Relaxed surfaces of HfZrC (Imma)

Miller indices refer to the conventional cell with roughly a = 6.5 Å, b = 6.6 Å, c = 9.3 Å. A slab's termination, or an adsorbate's site, needn't be the most stable one. Unless it was free, the lattice is the bulk crystal's, which may come from another functional.

A (001) slab (12 C, 12 Hf and 12 Zr atoms), relaxed in PBEsol with the first 12 atoms held:
36
Lattice="6.5214 0 0 0 6.5584 0 0 0 26.6807" pbc="T T F"
Hf 3.261 0.088 12.13
Hf 3.261 3.191 12.13
C 1.63 1.64 12.202
C 4.891 1.64 12.202
Hf 0 0.088 12.275
Hf 0 3.191 12.275
C 0 0 14.517
Zr 1.569 1.64 14.482
Zr 4.953 1.64 14.482
C 0 3.279 14.517
Zr 1.569 4.919 14.551
Zr 4.953 4.919 14.551
C 1.619 4.919 7.522
C 4.902 4.919 7.522
Hf 0 3.415 7.692
Hf 3.261 3.384 7.7
Hf 0 6.423 7.692
Hf 3.261 6.454 7.7
Zr 1.697 1.64 9.908
Zr 4.824 1.64 9.908
C 3.261 3.286 9.9
Zr 1.676 4.919 9.883
Zr 4.846 4.919 9.883
C 3.261 6.552 9.9
Hf 0 3.367 16.773
C 1.635 4.919 16.816
C 4.887 4.919 16.816
Hf 0 6.471 16.773
Hf 3.261 3.354 16.863
Hf 3.261 6.484 16.863
Zr 1.733 1.64 18.998
Zr 4.788 1.64 18.998
Zr 1.714 4.919 19.047
Zr 4.808 4.919 19.047
C 3.261 0.016 19.147
C 3.261 3.263 19.147

A (110) slab (12 C, 12 Hf and 12 Zr atoms), relaxed in PBEsol:
36
Lattice="6.5435 0 0 -0.0072 6.5435 0 0 0 26.6847" pbc="T T F"
C 4.909 1.655 7.542
C 4.906 4.899 7.521
Hf 3.391 0.002 7.687
Zr 6.475 0.004 7.652
Zr 3.378 3.283 7.678
Hf 6.41 3.284 7.704
Hf 4.933 1.573 9.844
C 0.013 0.018 9.881
C 3.297 0.018 9.889
Zr 1.648 1.598 9.903
Hf 1.642 5.025 9.914
Zr 4.928 4.966 9.862
Zr 0.084 0.032 12.14
Hf 3.2 0.034 12.125
C 1.66 1.661 12.18
Zr 3.233 3.294 12.231
C 1.657 4.937 12.177
Hf 0.126 3.292 12.252
Hf 1.675 4.843 14.433
Zr 1.677 1.736 14.453
C 0.032 3.31 14.507
C 3.308 3.31 14.505
Zr 4.935 4.888 14.545
Hf 4.936 1.772 14.56
Zr 0.006 0.039 16.822
Hf 3.399 0.038 16.841
C 4.953 1.676 16.796
Zr 3.371 3.323 16.782
Hf 6.487 3.325 16.771
C 4.949 4.959 16.804
Zr 1.688 1.59 19.007
Hf 4.969 1.581 18.998
Zr 4.963 5.041 19.033
Hf 1.683 5.102 18.981
C 3.317 0.061 19.142
C 0.073 0.062 19.163

A (101) slab (8 C, 8 Hf and 8 Zr atoms), relaxed in PBEsol with the first 12 atoms held:
24
Lattice="6.5435 0 0 -3.2569 5.6754 0 0 0 24.2998" pbc="T T F"
C 4.919 0.941 10.166
C 0.019 3.779 10.166
C 3.29 3.779 10.166
Zr -1.609 2.827 11.429
Hf 1.649 2.936 11.457
Zr 0.083 5.636 11.468
Hf 3.204 5.622 11.457
C 1.665 4.72 12.832
Hf 4.939 0.828 14.206
Zr 1.653 0.937 14.235
Hf 0.127 3.818 14.206
Zr 3.248 3.803 14.195
C 4.906 2.843 7.768
Zr -0.06 1.93 8.831
Hf 3.371 1.937 8.875
Hf -1.615 4.625 8.875
Zr 1.647 4.73 8.9
C 1.667 2.826 15.5
C -3.235 5.661 15.5
C 0.046 5.657 15.492
Zr 0.113 1.829 16.793
Hf 3.203 1.818 16.753
Zr 1.684 4.709 16.755
Hf -1.596 4.83 16.753

A (011) slab (8 C, 8 Hf and 8 Zr atoms), relaxed in PBEsol with the first 12 atoms held:
24
Lattice="6.5214 0 0 3.2607 5.6732 0 0 0 24.3458" pbc="T T F"
C 6.521 1.882 10.176
C 4.891 4.719 10.176
C 8.152 4.719 10.176
Hf 6.521 3.763 11.4
Zr 1.569 0.907 11.494
Zr 4.953 0.907 11.494
Hf 3.261 3.881 11.484
C 3.261 5.66 12.852
Hf 6.521 1.766 14.22
Zr 4.829 4.741 14.21
Zr 8.213 4.741 14.21
Hf 3.261 1.884 14.303
C 6.521 3.789 7.757
Zr 4.96 2.869 8.822
Zr 8.082 2.869 8.822
Hf 6.521 5.565 8.863
Hf 6.521 0.002 8.961
C 1.627 0.927 15.525
C 4.894 0.927 15.525
C 3.261 3.762 15.534
Hf 3.261 5.643 16.737
Hf 3.261 0.095 16.799
Zr 1.709 2.769 16.837
Zr 4.812 2.769 16.837
